Relaxed structures: Pm-3m RuAl(110) on Pnma GdAlO3(100)

3 cells of RuAl(110) on 1 of GdAlO3(100), with [1-11] along [001]; the film is strained by +1.5% and +1.1% in the plane and −0.8% along its normal. The learned potential PET-MAD placed the film on the substrate, for up to three pairs of terminations. DFT then relaxed up to 6 Å on each side of the interface, with the rest of the substrate held and the rest of the film rigid, and the same atoms of each slab alone.

The slab of Pnma GdAlO3(100) alone (14 Al, 14 Gd and 42 O atoms), relaxed in r2SCAN+rVV10:
70
Lattice="5.2143 0 0 0 7.4027 0 0 0 30.72" pbc="T T F"
O 3.56 0.119 6.536
O 3.559 3.584 6.533
Gd 2.772 5.554 7.216
O 0.436 1.851 7.267
Al 5.09 0.094 7.534
Al 5.089 3.608 7.532
O 4.982 5.552 7.49
Gd 2.644 1.854 7.593
O 1.509 3.995 8.477
O 1.51 7.107 8.478
O 4.163 0.312 9.08
O 4.161 3.387 9.078
Gd 0.113 5.552 9.814
O 2.172 1.851 9.974
Al 2.604 0.015 10.069
Al 2.604 3.687 10.07
O 3.027 5.552 10.151
Gd 5.171 1.851 10.375
O 1.098 4.015 11.188
O 1.098 7.088 11.188
O 3.677 0.315 11.64
O 3.678 3.385 11.639
Gd 2.558 5.552 12.505
O 0.397 1.851 12.639
Al 0 0 12.721
Al 0 3.701 12.721
O 4.817 5.552 12.802
Gd 2.657 1.851 12.936
O 1.489 4.001 13.851
O 1.489 7.103 13.851
O 4.096 0.3 14.23
O 4.096 3.401 14.23
Gd 0.05 5.552 15.144
O 2.21 1.851 15.278
Al 2.607 0 15.36
Al 2.607 3.701 15.36
O 3.004 5.552 15.441
Gd 5.165 1.851 15.575
O 1.118 4.001 16.49
O 1.118 7.103 16.49
O 3.725 0.3 16.869
O 3.725 3.401 16.869
Gd 2.558 5.552 17.783
O 0.397 1.851 17.917
Al 0 0 17.999
Al 0 3.701 17.999
O 4.817 5.552 18.081
Gd 2.657 1.851 18.214
O 1.506 3.991 19.108
O 1.506 7.113 19.108
O 4.097 0.299 19.528
O 4.097 3.402 19.528
Gd 0.037 5.552 20.378
O 2.227 1.851 20.632
Al 2.612 3.716 20.658
O 3 5.552 20.731
Al 2.612 7.388 20.658
Gd 5.113 1.851 20.912
O 1.081 3.986 21.683
O 1.081 7.118 21.683
O 3.734 0.262 22.241
O 3.734 3.44 22.241
Al 0.135 3.79 23.217
Gd 2.573 5.552 23.155
Al 0.135 7.314 23.218
O 0.19 1.851 23.285
Gd 2.462 1.851 23.511
O 4.814 5.552 23.465
O 1.645 3.811 24.225
O 1.645 7.293 24.225

The strained slab of Pm-3m RuAl(110) alone (18 Al and 18 Ru atoms), relaxed in r2SCAN+rVV10:
36
Lattice="5.2143 0 0 0 7.4027 0 0 0 24" pbc="T T F"
Ru 1.275 1.26 6.787
Al 3.882 1.26 6.824
Al 0.406 3.728 6.824
Ru 3.014 3.727 6.787
Al 2.144 6.195 6.824
Ru 4.752 6.195 6.787
Al 0.406 0.026 8.851
Ru 3.013 0.026 8.889
Al 2.144 2.494 8.851
Ru 4.751 2.493 8.889
Ru 1.275 4.961 8.889
Al 3.882 4.961 8.851
Ru 1.274 1.26 10.942
Ru 3.013 3.727 10.942
Ru 4.751 6.195 10.942
Al 3.881 1.26 10.961
Al 0.405 3.728 10.961
Al 2.143 6.195 10.961
Al 0.405 0.026 13.031
Ru 3.013 0.025 13.047
Al 2.143 2.494 13.031
Ru 4.751 2.493 13.047
Ru 1.275 4.961 13.047
Al 3.881 4.961 13.031
Ru 1.275 1.26 15.097
Al 3.882 1.26 15.131
Al 0.406 3.727 15.131
Ru 3.013 3.727 15.097
Al 2.144 6.195 15.131
Ru 4.752 6.195 15.097
Al 0.407 0.029 17.148
Al 2.145 2.496 17.148
Al 3.883 4.964 17.148
Ru 3.016 0.028 17.177
Ru 4.754 2.496 17.177
Ru 1.278 4.963 17.177
